Relaxed structures: AgMg(110) on Nb-ended Nb2AlC(0001) (211 MAX structure)

The metal film is strained to fit the substrate, and the learned potential PET-MAD placed it. DFT then relaxed the substrate's upper half and the film's two nearest planes, with the rest of the film rigid.

The substrate's slab alone (22 Al, 22 C and 44 Nb atoms), relaxed in r2SCAN+rVV10:
88
Lattice="6.1979 5.3676 0 -7.7474 8.0513 0 0 0 32.1337" pbc="T T F"
Al 0 1.789 5.5
Al -1.549 4.473 5.5
Al 1.55 4.473 5.5
Al 4.649 4.473 5.5
Al -6.198 7.157 5.5
Al -3.099 7.157 5.5
Al 0 7.157 5.5
Al 3.099 7.157 5.5
Al -4.648 9.841 5.5
Al -1.549 9.841 5.5
Al 1.55 9.841 5.5
Nb -3.096 3.58 7.708
Nb 0.003 3.58 7.708
Nb 3.102 3.58 7.708
Nb -4.646 6.263 7.708
Nb -1.547 6.263 7.708
Nb 1.552 6.263 7.708
Nb 4.651 6.263 7.708
Nb -6.195 8.947 7.708
Nb -3.096 8.947 7.708
Nb 0.003 8.947 7.708
Nb -1.547 11.631 7.708
C 0.001 0 8.96
C -1.548 2.684 8.96
C 1.551 2.684 8.96
C -3.098 5.368 8.96
C 0.001 5.368 8.96
C 3.1 5.368 8.96
C -4.647 8.052 8.96
C -1.548 8.052 8.96
C 1.551 8.052 8.96
C -3.098 10.736 8.96
C 0.001 10.736 8.96
Nb 0 1.789 10.206
Nb -1.55 4.473 10.206
Nb 1.55 4.473 10.206
Nb 4.649 4.473 10.206
Nb -6.198 7.157 10.206
Nb -3.099 7.157 10.206
Nb 0 7.157 10.206
Nb 3.099 7.157 10.206
Nb -4.648 9.841 10.206
Nb -1.549 9.841 10.206
Nb 1.55 9.841 10.206
Al -3.099 3.578 12.439
Al 0 3.578 12.439
Al 3.099 3.578 12.439
Al -4.648 6.262 12.439
Al -1.55 6.262 12.439
Al 1.55 6.262 12.439
Al 4.648 6.262 12.439
Al -6.198 8.946 12.439
Al -3.099 8.946 12.439
Al 0 8.946 12.439
Al -1.549 11.63 12.439
Nb 0 1.787 14.69
Nb -1.549 4.471 14.69
Nb 1.55 4.471 14.69
Nb 4.649 4.471 14.69
Nb -6.197 7.155 14.69
Nb -3.098 7.155 14.69
Nb 0 7.155 14.69
Nb 3.099 7.155 14.69
Nb -4.648 9.839 14.69
Nb -1.549 9.839 14.69
Nb 1.55 9.839 14.69
C -1.548 2.682 15.952
C 1.551 2.682 15.952
C -3.098 5.366 15.952
C 0.001 5.366 15.952
C 3.1 5.366 15.952
C -7.746 8.05 15.952
C -4.647 8.05 15.952
C -1.548 8.05 15.952
C 1.55 8.05 15.952
C -3.098 10.733 15.952
C 0.001 10.733 15.952
Nb -3.098 3.577 17.129
Nb 0.001 3.577 17.129
Nb 3.1 3.577 17.129
Nb -4.647 6.26 17.129
Nb -1.548 6.26 17.129
Nb 1.551 6.26 17.129
Nb 4.65 6.26 17.129
Nb -6.196 8.944 17.129
Nb -3.098 8.944 17.129
Nb 0.001 8.944 17.129
Nb -1.548 11.628 17.129

The strained film alone (24 Ag and 24 Mg atoms), relaxed in r2SCAN+rVV10:
48
Lattice="6.1979 5.3676 0 -7.7474 8.0513 0 0 0 32.1337" pbc="T T F"
Mg -2.255 3.708 19.232
Mg 1.103 4.155 19.232
Mg 4.46 4.603 19.232
Mg -6.128 7.734 19.232
Mg -2.771 8.181 19.232
Mg 0.586 8.628 19.232
Ag -0.317 1.695 19.536
Ag -4.191 5.721 19.536
Ag -0.834 6.168 19.536
Ag 2.524 6.615 19.536
Ag -4.707 10.194 19.536
Ag -1.35 10.641 19.536
Ag -0.579 3.931 21.609
Ag 2.778 4.378 21.609
Ag -4.453 7.957 21.609
Ag -1.095 8.404 21.609
Ag 2.262 8.851 21.609
Ag -1.612 12.877 21.609
Mg 1.36 1.918 21.728
Mg -2.514 5.944 21.728
Mg 0.843 6.391 21.728
Mg 4.2 6.839 21.728
Mg -3.03 10.417 21.728
Mg 0.327 10.864 21.728
Ag -0.321 1.696 23.981
Mg -2.257 3.708 23.981
Mg 1.1 4.156 23.981
Mg 4.457 4.603 23.981
Ag -4.194 5.721 23.981
Ag -0.837 6.169 23.981
Ag 2.52 6.616 23.981
Mg -6.131 7.734 23.981
Mg -2.774 8.181 23.981
Mg 0.583 8.629 23.981
Ag -4.711 10.194 23.981
Ag -1.353 10.642 23.981
Mg 1.358 1.919 26.306
Ag -0.579 3.932 26.306
Ag 2.778 4.379 26.306
Mg -2.516 5.945 26.306
Mg 0.842 6.392 26.306
Mg 4.199 6.84 26.306
Ag -4.452 7.958 26.306
Ag -1.095 8.405 26.306
Ag 2.262 8.852 26.306
Mg -3.032 10.418 26.306
Mg 0.325 10.865 26.306
Ag -1.612 12.878 26.306
